Relaxed surfaces of Ni8Zn3GeSi12 (Imm2)

Miller indices refer to the conventional cell with roughly a = 7.7 Å, b = 7.7 Å, c = 10.8 Å. A slab's termination, or an adsorbate's site, needn't be the most stable one. Unless it was free, the lattice is the bulk crystal's, which may come from another functional.

A (101) slab (2 Ge, 16 Ni, 24 Si and 6 Zn atoms), relaxed in r2SCAN with the first 24 atoms held:
48
Lattice="7.6605 0 0 -3.8293 6.6348 0 0 0 24.9531" pbc="T T F"
Si 0.006 2.241 10.115
Zn 3.821 2.217 10.127
Si -1.922 5.533 10.129
Si 1.893 5.51 10.115
Ni -3.823 6.631 10.818
Ni 1.914 3.318 10.911
Ni -1.927 3.363 10.896
Ni -0.044 6.623 10.896
Si 1.893 1.107 11.692
Ge 5.734 1.112 11.694
Zn 0.001 4.423 11.703
Si 3.818 4.442 11.692
Si 1.89 3.332 13.25
Zn 7.641 0.011 13.255
Si -1.926 3.356 13.262
Si -0.039 6.625 13.262
Ni 1.942 1.15 14.055
Ni 5.659 1.156 14.09
Ni -0.013 4.431 14.051
Ni 3.806 4.378 14.055
Si -0.026 2.215 14.817
Si 3.798 2.23 14.812
Si -1.939 5.543 14.818
Si 1.9 5.55 14.817
Si 1.906 1.115 7.115
Si 5.731 1.114 7.118
Zn -0.013 4.431 7.144
Si 3.818 4.427 7.115
Ni 3.82 2.218 7.719
Ni -0.012 2.152 7.85
Ni 1.961 5.569 7.85
Ni -1.988 5.571 7.851
Si 3.814 0.017 8.511
Si 1.916 3.317 8.512
Si 5.723 3.323 8.511
Si 7.647 0.008 8.552
Si 1.892 1.129 16.409
Si 5.71 1.127 16.412
Zn -0.004 4.426 16.407
Si 3.799 4.431 16.409
Ni -0.051 2.185 17.117
Ni 3.816 2.22 17.088
Ni -1.948 5.549 17.112
Ni 1.913 5.586 17.117
Si 3.8 0.04 17.765
Si 5.696 3.323 17.765
Zn 7.651 0.005 18.032
Ge 1.913 3.319 17.989

A (011) slab (2 Ge, 16 Ni, 24 Si and 6 Zn atoms), relaxed in r2SCAN with the first 24 atoms held:
48
Lattice="7.6605 0 0 3.8178 6.6414 0 0 0 24.9339" pbc="T T F"
Zn 0.013 0.007 10.138
Si 3.83 0.003 10.116
Si 1.911 3.319 10.116
Si 5.733 3.317 10.123
Ni 7.659 2.222 10.915
Ni 5.744 5.532 10.915
Ni 9.563 5.533 10.868
Ni 3.818 2.209 10.966
Si 1.902 1.1 11.683
Si 5.746 1.12 11.664
Si 3.835 4.423 11.664
Zn 7.65 4.426 11.69
Si 3.81 2.204 13.243
Si 7.646 2.205 13.259
Si 5.722 5.53 13.259
Ge 9.563 5.533 13.255
Ni 1.954 1.13 14.009
Ni 5.67 1.165 14.015
Ni 3.836 4.335 14.015
Ni 7.614 4.406 14.049
Si 5.737 3.319 14.819
Si 9.552 3.298 14.837
Si 7.62 6.637 14.837
Zn 11.47 6.637 14.815
Ge 1.923 1.113 6.987
Si 7.646 4.424 7.133
Si 5.741 1.113 7.191
Si 3.826 4.423 7.191
Ni 11.461 6.631 7.718
Ni 5.786 3.348 7.807
Ni 9.516 3.375 7.802
Ni 7.669 6.568 7.802
Si 9.58 5.543 8.547
Zn 3.813 2.206 8.567
Si 7.661 2.201 8.558
Si 5.726 5.544 8.558
Si 1.887 1.092 16.407
Si 5.754 1.095 16.405
Si 3.817 4.443 16.405
Zn 7.648 4.425 16.426
Ni 3.823 0.014 17.114
Ni 1.917 3.307 17.114
Ni 5.717 3.308 17.106
Ni 11.47 6.637 17.22
Si 7.646 2.181 17.797
Si 5.701 5.542 17.797
Si 9.582 5.544 17.794
Zn 3.82 2.21 17.963

A (112) slab (3 Ge, 24 Ni, 36 Si and 9 Zn atoms), relaxed in r2SCAN with the first 24 atoms held:
72
Lattice="7.6605 0 0 -0.0115 10.8431 0 0 0 23.6423" pbc="T T F"
Ni 0.006 4.011 10.82
Si 1.911 0.011 10.879
Si 5.733 0.006 10.884
Si 1.907 2.717 10.891
Si 5.723 2.69 10.894
Ni 3.785 4.049 10.888
Si 1.893 5.423 10.892
Ge 5.734 5.428 10.891
Si 1.89 8.138 10.88
Si 5.734 8.166 10.876
Ni 3.806 9.458 10.934
Ni 7.647 9.498 10.899
Si 3.835 0.021 12.781
Zn 7.65 0.008 12.804
Ni 1.902 1.387 12.77
Ni 5.744 1.359 12.808
Zn 3.83 2.719 12.818
Si 7.647 2.728 12.798
Si 3.791 5.417 12.819
Zn 7.641 5.43 12.801
Ni 1.942 6.821 12.798
Ni 5.659 6.846 12.822
Si 3.798 8.14 12.791
Si 7.635 8.131 12.805
Ge 1.921 0.144 6.885
Si 5.748 2.602 7.036
Ni 3.842 3.974 7.012
Si 1.918 7.992 7.046
Si 5.739 8.025 7.036
Ni 3.846 9.389 6.984
Ni 7.61 9.563 6.963
Si 5.736 0.088 7.063
Si 1.898 2.689 7.059
Ni 7.642 4.075 7.085
Si 1.913 5.493 7.074
Si 5.742 5.515 7.073
Si 3.822 2.693 8.914
Si 7.639 2.731 8.909
Zn 3.825 5.4 8.882
Si 0.005 5.457 8.896
Si 3.81 8.145 8.901
Zn 0.013 8.182 8.865
Zn 3.791 10.835 8.91
Si 7.647 10.827 8.904
Ni 1.833 1.415 9.036
Ni 5.797 1.383 9.042
Ni 5.735 6.826 9.03
Ni 1.914 6.777 9.068
Ni 3.826 9.471 14.632
Si 5.71 2.741 14.726
Si 1.908 2.761 14.734
Ni 7.635 4.019 14.675
Ni 3.811 4.124 14.745
Si 1.836 5.406 14.697
Si 5.777 5.408 14.694
Si 1.921 8.118 14.733
Si 5.683 8.137 14.744
Ni 7.607 9.399 14.731
Ge 1.868 0.003 14.771
Si 5.753 10.837 14.759
Ni 5.792 1.447 16.55
Ni 1.895 6.731 16.504
Ni 5.709 6.731 16.505
Si 7.61 0.01 16.609
Ni 1.799 1.488 16.598
Si 3.805 2.661 16.613
Si 7.622 2.867 16.649
Si 7.631 5.406 16.635
Si 3.799 8.072 16.588
Zn 3.815 10.789 16.684
Zn 3.802 5.27 16.842
Zn 7.635 8.205 16.799

A (123) slab (5 Ge, 40 Ni, 60 Si and 15 Zn atoms), relaxed in r2SCAN with the first 48 atoms held:
120
Lattice="7.6605 0 0 3.8062 16.7135 0 0 0 25.8067" pbc="T T F"
Zn 3.83 4.406 10.743
Si 7.647 4.41 10.721
Si 5.71 12.755 10.734
Ge 9.552 12.76 10.731
Ni 1.902 3.099 11.002
Ni 5.744 3.08 11.045
Ni 3.824 11.365 10.988
Ni 7.603 11.417 11.045
Si 3.835 1.771 11.326
Zn 7.65 1.764 11.351
Si 5.725 10.121 11.353
Si 9.54 10.095 11.362
Si 1.891 7.481 11.968
Si 5.729 7.485 11.962
Si 3.792 15.83 11.975
Si 7.616 15.836 11.96
Ni 7.636 6.138 12.335
Ni 3.816 6.17 12.292
Ni 5.76 14.554 12.268
Ni 9.476 14.584 12.286
Si 5.719 4.842 12.585
Si 1.903 4.867 12.575
Zn 3.798 13.2 12.59
Si 7.608 13.192 12.611
Ge 1.903 2.205 13.216
Si 5.722 2.201 13.219
Si 3.805 10.569 13.206
Zn 7.648 10.565 13.228
Ni 3.836 0.81 13.472
Ni 7.614 0.863 13.53
Ni 9.562 9.239 13.53
Ni 5.72 9.258 13.487
Zn 3.807 7.923 13.836
Si 7.653 7.93 13.811
Si 5.698 16.255 13.847
Si 9.543 16.28 13.838
Si 7.628 5.282 14.445
Si 9.547 13.644 14.447
Si 3.803 5.276 14.46
Si 5.708 13.64 14.453
Ni 1.827 4.029 14.771
Ni 5.771 3.999 14.753
Ni 3.793 12.297 14.82
Ni 7.634 12.329 14.777
Zn 3.81 2.645 15.075
Si 7.62 2.637 15.096
Si 5.721 11.026 15.06
Si 9.537 11.001 15.07
Si 3.828 3.414 7.21
Si 7.655 3.457 7.169
Si 5.724 11.713 7.192
Si 9.575 11.712 7.208
Ni 1.879 2.231 7.45
Ni 3.811 10.438 7.439
Ni 7.661 10.373 7.371
Ni 5.774 2.237 7.458
Zn 3.827 0.735 7.59
Si 9.577 9.09 7.647
Si 7.657 0.896 7.704
Si 5.722 9.164 7.662
Ge 5.757 6.675 8.048
Zn 3.826 15.053 7.982
Si 1.899 6.666 8.245
Si 7.638 14.945 8.264
Ni 3.801 5.352 8.446
Ni 7.676 5.255 8.516
Ni 9.595 13.644 8.526
Ni 5.698 13.62 8.581
Si 1.935 4.016 8.848
Si 3.825 12.315 8.78
Zn 7.642 12.295 8.785
Si 5.716 4.005 8.875
Si 1.889 1.277 9.503
Si 5.76 1.28 9.507
Si 3.8 9.622 9.508
Si 7.64 9.616 9.494
Ni 3.804 16.635 9.837
Ni 1.943 8.381 9.886
Ni 5.666 8.403 9.879
Ni 7.626 16.693 9.888
Si 3.815 7.015 10.083
Zn 7.627 7.032 10.097
Si 5.732 15.371 10.074
Si 9.529 15.395 10.062
Zn 0.003 0.009 15.745
Si 3.815 0.004 15.73
Ge 5.699 8.409 15.745
Si 9.568 8.4 15.734
Ni 7.657 7.03 15.904
Ni 5.72 15.375 15.914
Ni 9.54 15.399 15.903
Ni 3.774 7.011 16.027
Si 1.863 5.774 16.29
Si 5.739 5.756 16.281
Si 3.789 14.136 16.303
Zn 7.641 14.093 16.376
Si 1.926 3.035 16.991
Si 5.687 3.033 16.991
Si 3.775 11.532 16.998
Si 7.613 11.464 17.043
Ni 7.645 1.772 17.241
Ni 9.574 10.218 17.214
Ni 5.642 10.253 17.244
Ni 3.802 1.668 17.331
Si 5.737 0.427 17.519
Si 3.763 8.88 17.536
Si 1.89 0.371 17.578
Zn 7.637 8.771 17.68
Si 5.703 14.653 18.143
Si 7.628 6.228 18.156
Ni 1.95 4.918 18.329
Ni 5.658 4.915 18.323
Ge 9.512 14.751 18.314
Zn 3.808 6.449 18.369
Ni 3.794 13.32 18.413
Si 3.804 3.607 18.591
Zn 7.637 3.665 18.628
Ni 7.587 13.256 18.555
Si 5.681 12.034 18.668
Si 9.534 12.011 18.657

A (213) slab (5 Ge, 40 Ni, 60 Si and 15 Zn atoms), relaxed in r2SCAN with the first 44 atoms held:
120
Lattice="7.6605 0 0 3.8197 16.7056 0 0 0 27.0373" pbc="T T F"
Si 7.647 0.9 11.339
Si 5.722 9.243 11.339
Si 9.56 9.249 11.336
Zn 3.83 0.886 11.357
Si 3.791 3.512 11.977
Zn 7.641 3.529 11.962
Si 5.711 11.853 11.964
Si 9.556 11.88 11.968
Ni 7.655 13.156 12.195
Ni 1.942 4.884 12.278
Ni 5.659 4.903 12.308
Ni 3.773 13.177 12.27
Si 3.798 6.169 12.574
Si 7.635 6.158 12.585
Ge 5.723 14.519 12.589
Si 9.542 14.514 12.589
Si 1.903 0.482 13.202
Si 5.719 0.454 13.2
Si 3.823 8.823 13.189
Zn 7.638 8.805 13.208
Ni 3.816 1.774 13.53
Ni 5.732 10.119 13.522
Ni 9.551 10.155 13.492
Ni 7.636 1.726 13.554
Si 1.891 3.092 13.825
Si 5.729 3.098 13.822
Zn 3.819 11.441 13.843
Si 7.636 11.454 13.826
Si 1.88 5.702 14.45
Zn 7.629 14.083 14.448
Si 5.725 5.729 14.454
Si 3.779 14.067 14.463
Ni 3.824 7.005 14.681
Ni 7.603 7.026 14.756
Ni 9.591 15.438 14.764
Ni 5.647 15.457 14.794
Si 3.803 0.006 15.071
Si 7.628 0.018 15.061
Si 5.71 8.362 15.075
Ge 9.552 8.368 15.075
Zn 3.807 2.654 15.694
Si 7.653 2.671 15.675
Si 5.708 11.009 15.686
Si 9.552 11.036 15.688
Si 3.807 15.865 7.141
Zn 7.64 15.976 7.228
Ni 1.801 0.572 7.41
Ni 5.838 0.573 7.422
Si 3.821 1.798 7.621
Si 7.651 1.952 7.632
Zn 3.816 4.315 7.999
Si 7.676 4.405 8.202
Si 5.732 12.793 8.358
Si 9.545 12.795 8.357
Ni 3.811 14.014 8.462
Ni 5.734 5.727 8.617
Ni 1.923 5.669 8.659
Zn 7.671 7.152 8.738
Ni 7.639 14.052 8.656
Si 5.701 15.384 8.791
Si 9.58 15.38 8.796
Si 3.816 6.99 8.876
Zn 3.808 9.608 9.368
Si 5.717 1.349 9.498
Si 1.917 1.373 9.483
Si 7.641 9.708 9.561
Ni 7.669 2.587 9.815
Ni 3.784 2.689 9.805
Ni 5.77 11.018 9.836
Ni 9.508 11.022 9.835
Si 3.807 12.264 10.042
Si 1.848 3.956 10.109
Ge 5.773 3.966 10.095
Si 7.639 12.302 10.086
Si 1.92 6.619 10.705
Si 5.704 6.645 10.699
Zn 3.806 14.929 10.66
Si 7.657 14.99 10.726
Ni 7.647 7.886 11.014
Ni 5.717 16.314 10.986
Ni 9.569 16.278 11.026
Ni 3.807 7.898 11.094
Ni 1.896 3.988 15.914
Ni 5.727 4.007 15.914
Ni 3.805 12.324 16.025
Ni 7.621 12.263 16.056
Si 5.725 13.634 16.29
Si 9.531 13.625 16.285
Si 3.803 5.272 16.359
Zn 7.651 5.289 16.42
Zn 3.801 7.872 16.977
Si 7.609 7.866 17.007
Si 5.705 16.313 16.994
Si 9.54 16.286 16.983
Ni 3.783 0.889 17.221
Ni 7.645 0.913 17.21
Ni 5.761 9.259 17.156
Ni 9.483 9.283 17.193
Si 7.616 10.503 17.54
Si 1.88 2.284 17.55
Si 3.801 10.482 17.57
Ge 5.713 2.297 17.739
Si 5.718 4.821 18.133
Si 1.884 4.728 18.153
Zn 3.824 13.073 18.293
Si 7.612 13.131 18.254
Ni 9.552 14.415 18.416
Ni 5.711 14.473 18.406
Ni 3.785 6.059 18.516
Ni 7.63 6.208 18.587
Si 3.786 15.735 18.59
Zn 7.646 15.775 18.734
Si 1.892 7.521 18.792
Si 5.695 7.526 18.808
Si 5.722 9.922 19.409
Si 9.512 9.911 19.428
Ni 7.638 11.255 19.623
Ni 3.765 11.158 19.718
Si 9.528 12.531 19.818
Ge 5.726 12.628 20.038

A (111) slab (5 Ge, 40 Ni, 60 Si and 15 Zn atoms), relaxed in r2SCAN with the first 44 atoms held:
120
Lattice="10.8431 0 0 -5.4134 12.106 0 0 0 26.1066" pbc="T T F"
Si -0.009 3.629 11.221
Si 2.707 3.617 11.225
Si 5.422 3.621 11.237
Si 8.128 3.632 11.232
Si -2.72 9.68 11.224
Zn 0 9.681 11.231
Si 2.72 9.675 11.233
Zn 5.422 9.677 11.229
Ni 1.345 1.819 11.845
Ni 6.832 1.807 11.766
Ni -1.353 7.876 11.837
Ni 4.003 7.805 11.876
Si 2.707 6.032 12.435
Si -0.016 6.055 12.416
Si -2.738 12.102 12.429
Ge 0 12.103 12.444
Si 5.422 12.095 12.44
Si 5.43 6.031 12.465
Zn 8.128 6.065 12.451
Si 2.738 12.09 12.451
Ni -1.385 4.22 13.017
Ni 4.024 4.272 13.028
Ni -4.032 10.292 13.093
Ni 1.377 10.252 13.059
Si 8.115 2.413 13.648
Si -2.715 8.456 13.649
Si 5.413 8.468 13.645
Zn -0.008 2.414 13.655
Si 2.712 2.408 13.657
Zn 5.413 2.411 13.653
Si 0.001 8.46 13.661
Si 2.707 8.471 13.656
Ni 1.411 6.646 14.19
Ni 3.995 0.538 14.299
Ni 9.482 0.609 14.261
Ni 6.766 6.658 14.269
Si 5.405 10.894 14.84
Ge -0.008 4.836 14.868
Si 2.73 4.823 14.875
Si 5.413 4.828 14.864
Si 8.097 4.835 14.853
Si -2.715 10.871 14.858
Si 0.008 10.87 14.888
Zn 2.707 10.904 14.875
Ni -1.409 10.007 7.181
Ni 4.136 10.197 7.212
Ge -0.21 2.372 7.476
Zn 2.649 8.328 7.541
Si -2.897 8.402 7.625
Si 5.397 8.379 7.623
Si 5.225 2.269 7.657
Si 2.744 2.452 7.651
Si 8.025 2.487 7.698
Si 0.038 8.412 7.735
Ni 1.259 0.627 8.113
Ni 6.712 0.624 8.237
Ni 4.053 6.551 8.323
Ni -1.444 6.721 8.271
Zn 5.668 4.638 8.505
Zn 0.064 4.766 8.638
Si 2.654 4.762 8.701
Si -2.761 10.931 8.705
Si 0.004 10.853 8.749
Si 8.197 4.795 8.763
Si 2.676 10.923 8.763
Si 5.457 10.914 8.81
Ni 9.442 2.955 9.544
Ni 4.093 3.088 9.515
Ni 1.421 9.047 9.467
Ni -4.035 9.112 9.454
Zn 2.667 1.216 9.932
Si 0.006 1.203 9.973
Si 5.368 1.21 9.99
Si 8.1 1.174 9.959
Si 0.008 7.224 9.987
Si 2.677 7.202 10.037
Si -2.719 7.281 10.037
Ge 5.436 7.258 10.01
Ni 6.771 5.399 10.577
Ni -1.396 11.484 10.586
Ni 4.028 11.554 10.61
Ni 1.353 5.42 10.657
Ni 4.04 9.049 15.415
Ni -1.397 9.106 15.419
Ni 1.417 3.033 15.499
Ni 6.813 3.053 15.505
Si 0.02 1.232 16.047
Zn 0.029 7.266 16.045
Si 2.678 1.221 16.082
Si 5.46 1.211 16.066
Si 8.045 1.162 16.051
Si 2.703 7.233 16.06
Zn 5.415 7.244 16.132
Si -2.708 7.277 16.107
Ni 3.997 5.372 16.619
Ni -4.026 11.475 16.58
Ni -1.372 5.435 16.69
Ni 1.275 11.458 16.786
Si 8.144 3.64 17.331
Si -0.021 9.53 17.282
Si 2.742 9.657 17.306
Si -0.041 3.53 17.363
Si 5.364 3.6 17.358
Si -2.614 9.711 17.356
Ge 5.311 9.68 17.454
Ni 9.412 1.803 17.731
Zn 2.628 3.55 17.69
Ni 1.133 5.402 17.717
Ni 4.093 1.729 17.769
Ni 1.452 7.88 17.93
Ni 6.855 7.91 17.907
Zn -0.646 11.604 18.303
Si 2.854 12.08 18.313
Si 5.389 6.1 18.438
Si 2.477 0.316 18.455
Si -2.692 6.137 18.487
Si 3.028 6.34 18.511
Zn 5.404 12.102 18.459
Si -0.401 6.659 18.621
Ni 6.783 4.42 18.903

A (011) slab (2 Ge, 16 Ni, 24 Si and 6 Zn atoms), relaxed in r2SCAN with the first 24 atoms held:
48
Lattice="7.6605 0 0 3.8178 6.6414 0 0 0 24.9539" pbc="T T F"
Ge 1.916 1.109 10.129
Si 5.735 1.106 10.133
Si 3.817 4.421 10.133
Si 7.641 4.421 10.117
Ni 5.785 3.347 10.883
Ni 9.501 3.382 10.888
Ni 7.667 6.552 10.888
Ni 11.445 6.622 10.922
Zn 3.823 2.212 11.688
Si 7.633 2.213 11.71
Si 5.723 5.515 11.71
Si 9.568 5.536 11.693
Si 3.83 0.003 13.243
Si 1.911 3.319 13.243
Zn 0.013 0.007 13.265
Si 5.733 3.317 13.25
Ni 7.659 2.222 14.042
Ni 5.744 5.532 14.042
Ni 9.563 5.533 13.995
Ni 3.818 2.209 14.093
Si 1.902 1.1 14.81
Si 5.746 1.12 14.791
Si 3.835 4.423 14.791
Zn 7.65 4.426 14.817
Zn 3.85 2.227 6.904
Si 7.664 2.245 7.135
Si 5.766 5.525 7.135
Si 9.558 5.53 7.141
Ni 1.942 1.124 7.765
Ni 5.741 1.127 7.828
Ni 3.838 4.416 7.828
Ni 7.659 4.432 7.831
Zn 0.009 0.005 8.541
Si 5.755 3.33 8.528
Si 9.571 3.344 8.507
Si 7.67 6.631 8.507
Si 3.808 2.203 16.373
Si 7.647 2.229 16.431
Si 5.743 5.519 16.431
Ge 9.55 5.526 16.428
Ni 1.956 1.132 17.08
Ni 5.669 1.169 17.092
Ni 3.838 4.332 17.092
Ni 7.622 4.41 17.266
Zn 0.001 0.001 17.802
Si 5.729 3.315 17.839
Si 3.795 0.01 17.855
Si 1.9 3.285 17.855

A (114) slab (5 Ge, 40 Ni, 60 Si and 15 Zn atoms), relaxed in r2SCAN with the first 44 atoms held:
120
Lattice="10.8431 0 0 -5.4053 12.1187 0 0 0 26.0457" pbc="T T F"
Zn 0 4.836 11.219
Si 2.72 4.829 11.217
Zn 5.422 4.834 11.215
Si 8.123 4.838 11.213
Si -2.675 10.881 11.22
Si 0.008 10.892 11.213
Si 2.692 10.904 11.208
Ge 5.43 10.896 11.221
Ni 1.411 0.632 11.765
Ni 6.766 0.594 11.836
Ni -1.377 6.663 11.792
Ni 4.032 6.697 11.832
Si 0.001 2.4 12.43
Si 2.707 2.412 12.433
Si 5.413 2.416 12.422
Si 8.128 2.405 12.418
Si 5.438 8.443 12.437
Zn -2.707 8.478 12.447
Si -0.008 8.491 12.412
Si 2.715 8.462 12.414
Ni 1.377 4.195 13.024
Ni 4.011 10.216 13.03
Ni -1.345 10.295 13.042
Ni 6.811 4.207 13.075
Ge 0 6.045 13.642
Si 2.738 6.031 13.641
Si 5.422 6.041 13.634
Si 8.105 6.053 13.63
Si -2.712 12.106 13.634
Zn 0.008 12.103 13.64
Si 2.728 12.097 13.639
Zn 5.43 12.101 13.636
Ni 4.037 1.812 14.213
Ni 1.419 7.9 14.186
Ni 9.445 1.846 14.254
Ni 6.775 7.862 14.257
Si 5.405 3.641 14.834
Si 8.128 3.611 14.835
Si -2.707 9.672 14.839
Si 5.421 9.684 14.843
Si 0.008 3.592 14.858
Zn 2.707 3.627 14.868
Si 0.009 9.668 14.851
Si 2.715 9.68 14.854
Ni -1.395 4.402 7.162
Si 3.166 0.634 7.368
Si 10.548 0.258 7.582
Si 8.046 6.075 7.626
Si 5.594 6.394 7.65
Si 5.43 0.034 7.664
Si -0.016 6.04 7.746
Si 2.748 12.103 7.653
Zn 3.213 5.699 7.752
Ni 6.736 1.798 8.148
Ni 1.335 1.801 8.191
Ni -3.749 11.466 8.241
Ni -1.397 7.762 8.289
Ni 4.047 7.866 8.353
Zn 5.544 9.658 8.397
Ge 5.317 3.679 8.544
Zn 0.095 9.747 8.593
Si 2.724 9.737 8.686
Si 2.681 3.53 8.793
Si -0.004 3.61 8.754
Si 8.098 3.617 8.761
Si -2.636 9.599 8.76
Ni 1.448 5.434 9.38
Ni 6.79 5.461 9.443
Ni -1.425 11.57 9.421
Ni 4.107 11.471 9.461
Si -0.035 1.236 9.989
Si 2.664 1.192 9.975
Si 5.433 1.203 9.989
Zn 8.116 1.214 9.964
Si -2.751 7.255 10.018
Si 0.054 7.262 9.982
Si 2.682 7.269 10.029
Si 5.44 7.271 10.043
Ni 4.004 2.933 10.607
Ni 9.487 3.03 10.631
Ni 1.369 9.09 10.629
Ni 6.777 9.068 10.583
Ni -1.43 5.357 15.414
Ni 4.099 5.467 15.447
Ni -4.001 11.477 15.433
Ni 1.431 11.426 15.525
Si 0.031 1.152 16
Si 2.654 1.185 16.019
Si 8.104 1.197 16.048
Ge 5.442 1.181 16.067
Si -2.716 7.217 16.063
Zn -0.009 7.235 16.068
Si 2.75 7.255 16.051
Zn 5.49 7.28 16.178
Ni 1.324 2.997 16.649
Ni 6.805 3.075 16.647
Ni -1.471 9.081 16.618
Ni 4.092 9.126 16.649
Si 0.024 4.87 17.241
Si 2.786 4.766 17.338
Si 8.154 4.836 17.267
Si 5.432 4.935 17.322
Si -2.763 10.905 17.311
Si 5.494 10.9 17.282
Si -0.035 10.795 17.372
Zn 2.532 10.721 17.594
Ni 9.487 0.524 17.667
Ni 3.959 0.506 17.758
Ni 1.456 6.588 17.848
Ni -3.999 9.096 17.901
Ni 6.942 6.588 17.999
Si 8.314 2.363 18.318
Zn 4.994 2.71 18.263
Si 2.605 2.201 18.404
Si 2.78 8.305 18.373
Si 0.112 8.471 18.359
Zn 0.088 2.234 18.563
Si -2.179 7.96 18.557
Ni -1.343 4.166 18.867
Ge 5.118 7.918 18.852

A (301) slab (5 Ge, 40 Ni, 60 Si and 15 Zn atoms), relaxed in r2SCAN with the first 48 atoms held:
120
Lattice="7.6615 0 0 -3.8307 16.6833 0 0 0 25.8052" pbc="T T F"
Si 1.887 7.46 10.712
Si 5.774 7.46 10.712
Zn 0 15.8 10.723
Si 3.831 15.792 10.721
Ni 3.831 8.765 10.942
Ni 1.864 0.465 11.041
Ni 5.797 0.465 11.041
Ni 0 8.792 11.031
Si 0 1.738 11.342
Si 3.831 1.749 11.344
Si -1.925 10.092 11.348
Si 1.925 10.092 11.348
Si 0 4.392 11.969
Zn 3.831 4.389 11.968
Si -1.943 12.722 11.977
Si 1.943 12.722 11.977
Ni 1.882 5.682 12.274
Ni 5.779 5.682 12.274
Ni 3.831 14.056 12.288
Ni 0 13.992 12.356
Zn 0 7.041 12.595
Ge 3.831 7.025 12.591
Si -1.905 15.36 12.587
Si 1.905 15.36 12.587
Si 1.943 1.311 13.201
Si 5.718 1.311 13.201
Si 0 9.643 13.21
Zn 3.831 9.651 13.212
Ni 0 2.616 13.431
Ni 3.831 2.642 13.52
Ni -1.864 10.999 13.53
Ni 1.864 10.999 13.53
Si 1.905 3.943 13.837
Si 5.756 3.943 13.837
Si 0 12.272 13.831
Si 3.831 12.283 13.834
Si 1.887 6.573 14.466
Si 5.774 6.573 14.466
Si 0 14.926 14.458
Zn 3.831 14.923 14.457
Ni 3.831 7.843 14.845
Ni 0 7.906 14.777
Ni -1.882 16.216 14.763
Ni 1.882 16.216 14.763
Ge 0 0.875 15.08
Zn 3.831 0.892 15.084
Si -1.925 9.211 15.076
Si 1.925 9.211 15.076
Si -1.921 8.493 7.13
Si 1.92 8.493 7.13
Si 3.83 0.082 7.196
Zn 0 0.179 7.225
Ni 0 9.739 7.262
Zn 3.83 2.958 7.433
Ni 3.831 9.79 7.372
Ni 2.016 1.398 7.482
Ni 5.645 1.398 7.482
Ge 0 2.791 7.459
Si -1.911 11.114 7.653
Si 1.911 11.114 7.653
Zn 0 5.279 8.172
Si -1.957 13.54 8.18
Si 1.957 13.541 8.181
Si 3.83 5.348 8.309
Ni 0 14.834 8.402
Ni 1.967 6.689 8.574
Ni 5.693 6.689 8.574
Ni 3.83 14.931 8.554
Si -0.001 7.931 8.758
Si 3.83 7.99 8.779
Si -1.875 16.187 8.803
Si 1.874 16.187 8.803
Zn 0 10.549 9.44
Si 1.896 2.252 9.529
Si 5.765 2.252 9.529
Si 3.831 10.587 9.479
Ni 3.83 3.51 9.788
Ni -0.001 3.512 9.896
Ni -1.946 11.82 9.891
Ni 1.946 11.82 9.891
Ge 0 13.174 10.049
Si 1.926 4.867 10.063
Si 5.734 4.867 10.063
Zn 3.831 13.193 10.07
Zn 0 3.503 15.696
Si 3.831 3.482 15.726
Si -1.894 11.81 15.734
Si 1.896 11.809 15.734
Ni 1.967 4.846 15.924
Ni 5.694 4.846 15.924
Ni 0 13.135 15.895
Ni 3.831 13.075 15.969
Si 0 6.079 16.319
Si 3.83 6.076 16.298
Si -1.929 14.425 16.3
Si 1.929 14.424 16.3
Si 1.955 0.505 16.974
Si 5.707 0.505 16.975
Zn 0 8.739 17.023
Si 3.831 8.73 17.008
Ni -1.982 10.037 17.233
Ni 1.981 10.036 17.234
Ni 0 1.769 17.339
Ni 3.831 1.854 17.376
Si 1.901 3.136 17.582
Si 5.76 3.136 17.583
Ge 0 11.396 17.716
Zn 3.83 11.496 17.814
Si 3.83 14.064 18.089
Si 1.927 5.537 18.173
Si 5.733 5.537 18.173
Zn -0.001 13.951 18.186
Ni -0.001 6.808 18.443
Ni 3.83 6.859 18.373
Ni -1.955 15.403 18.351
Ni 1.954 15.403 18.351
Si 1.928 8.125 18.594
Si 5.732 8.126 18.594
Si -0.001 16.595 18.629
Si 3.83 16.633 18.645
